Relaxed surfaces of Sc5O7 (C2/m)

Miller indices refer to the conventional cell with roughly a = 10.2 Å, b = 3.0 Å, c = 9.1 Å, beta = 105.4°. A slab's termination, or an adsorbate's site, needn't be the most stable one. Unless it was free, the lattice is the bulk crystal's, which may come from another functional.

A (101) slab with O added as an adsorbate (43 O and 30 Sc atoms), relaxed in r2SCAN with the first 44 atoms held:
73
Lattice="5.9993 0 0 0 15.1994 0 0 0 23.0654" pbc="T T F"
O 0 9.817 6.514
O 3 9.817 6.514
O 1.5 12.9 6.539
O 4.5 12.9 6.539
O 1.5 0.505 6.959
O 4.5 0.505 6.959
O 1.5 3.454 7.06
O 4.5 3.454 7.06
Sc 1.5 11.006 7.239
Sc 4.5 11.006 7.239
Sc 0 1.899 7.268
Sc 3 1.899 7.268
Sc 0 13.939 7.381
Sc 3 13.939 7.381
Sc 0 4.919 7.451
Sc 3 4.919 7.451
Sc 0 8.243 7.713
Sc 3 8.243 7.713
O 1.5 6.574 7.753
O 4.5 6.574 7.753
O 1.5 9.299 8.63
O 4.5 9.299 8.63
O 0 11.909 8.639
O 3 11.909 8.639
O 1.5 14.223 9.145
O 4.5 14.223 9.145
O 0 1.877 9.288
O 3 1.877 9.288
O 0 4.664 9.482
O 3 4.664 9.482
Sc 1.5 6.124 9.961
Sc 4.5 6.124 9.961
Sc 1.5 12.288 10.142
Sc 4.5 12.288 10.142
Sc 0 0 10.283
Sc 3 0 10.283
O 0 7.6 10.283
O 3 7.6 10.283
Sc 1.5 2.911 10.424
Sc 4.5 2.911 10.424
Sc 1.5 9.076 10.605
Sc 4.5 9.076 10.605
O 0 10.536 11.083
O 3 10.536 11.083
O 0 13.323 11.271
O 3 13.313 11.284
O 1.501 0.956 11.419
O 4.498 0.956 11.419
O 0 3.267 11.9
O 3 3.271 11.895
O 1.444 5.931 11.963
O 4.555 5.931 11.963
Sc 3 6.924 12.72
O 1.622 8.656 12.671
O 4.377 8.656 12.671
Sc 3 10.247 13.058
Sc 0 1.231 13.181
Sc 3 1.257 13.168
Sc 1.493 4.21 13.328
Sc 4.506 4.21 13.328
Sc 0 7.086 13.279
Sc 0 13.208 13.281
Sc 3 13.266 13.314
Sc 0 10.028 13.398
O 1.511 11.649 13.535
O 4.489 11.649 13.535
O 1.489 14.606 13.599
O 4.51 14.606 13.599
O 1.501 2.265 13.996
O 4.498 2.265 13.996
O 3 5.378 14.008
O 0 5.25 14.139
O 0 8.545 14.601

A (101) slab (42 O and 30 Sc atoms), relaxed in r2SCAN with the first 44 atoms held:
72
Lattice="5.9993 0 0 0 15.1994 0 0 0 23.0654" pbc="T T F"
O 0 9.817 6.514
O 3 9.817 6.514
O 1.5 12.9 6.539
O 4.5 12.9 6.539
O 1.5 0.505 6.959
O 4.5 0.505 6.959
O 1.5 3.454 7.06
O 4.5 3.454 7.06
Sc 1.5 11.006 7.239
Sc 4.5 11.006 7.239
Sc 0 1.899 7.268
Sc 3 1.899 7.268
Sc 0 13.939 7.381
Sc 3 13.939 7.381
Sc 0 4.919 7.451
Sc 3 4.919 7.451
Sc 0 8.243 7.713
Sc 3 8.243 7.713
O 1.5 6.574 7.753
O 4.5 6.574 7.753
O 1.5 9.299 8.63
O 4.5 9.299 8.63
O 0 11.909 8.639
O 3 11.909 8.639
O 1.5 14.223 9.145
O 4.5 14.223 9.145
O 0 1.877 9.288
O 3 1.877 9.288
O 0 4.664 9.482
O 3 4.664 9.482
Sc 1.5 6.124 9.961
Sc 4.5 6.124 9.961
Sc 1.5 12.288 10.142
Sc 4.5 12.288 10.142
Sc 0 0 10.283
Sc 3 0 10.283
O 0 7.6 10.283
O 3 7.6 10.283
Sc 1.5 2.911 10.424
Sc 4.5 2.911 10.424
Sc 1.5 9.076 10.605
Sc 4.5 9.076 10.605
O 0 10.536 11.083
O 3 10.536 11.083
O 0 13.324 11.28
O 3 13.324 11.278
O 1.5 0.977 11.422
O 4.499 0.977 11.422
O 0 3.293 11.928
O 3 3.294 11.928
O 1.5 5.906 11.938
O 4.5 5.906 11.938
O 1.501 8.631 12.814
O 4.499 8.631 12.814
Sc 0 6.956 12.853
Sc 3 6.958 12.851
Sc 0 10.285 13.115
Sc 3 10.283 13.115
Sc 0 1.263 13.184
Sc 3 1.262 13.185
Sc 1.5 4.195 13.327
Sc 4.499 4.195 13.327
Sc 0 13.304 13.297
Sc 3 13.303 13.297
O 1.5 11.748 13.505
O 4.5 11.748 13.505
O 1.5 14.697 13.61
O 4.5 14.697 13.61
O 1.5 2.302 14.027
O 4.499 2.302 14.027
O 0 5.385 14.052
O 3 5.387 14.052
